Relaxed crystal structures

BaTi2O5 (Cmmm), relaxed in r2SCAN:
{"group": "Cmmm", "cell": {"a": 4.042, "b": 12.359, "c": 3.841}, "sites": [["Ba", "2c", 0.5, 0, 0.5], ["Ti", "4i", 0, 0.1615, 0], ["O", "2a", 0, 0, 0], ["O", "4i", 0, 0.3231, 0], ["O", "4j", 0, 0.1511, 0.5]]}
